Relaxed surfaces of La5Cu6 (Cmmm)

Miller indices refer to the conventional cell with roughly a = 4.4 Å, b = 30.1 Å, c = 3.9 Å. A slab's termination, or an adsorbate's site, needn't be the most stable one. Unless it was free, the lattice is the bulk crystal's, which may come from another functional.

A (010) slab (6 Cu and 5 La atoms, net moment 0.3 μB), relaxed in r2SCAN with the first 3 atoms held:
11
Lattice="3.9047 0 0 0 4.3822 0 0 0 28.4674" pbc="T T F"
La 0 0 13.642
Cu 1.952 2.191 14.638
Cu 1.952 0 15.919
La 1.952 0 7.845
Cu 0 2.191 8.741
Cu 0 0 10.082
La 1.952 2.191 11.071
La 0 2.191 17.156
Cu 1.952 0 18.386
Cu 1.952 2.191 19.641
La 0 0 20.576
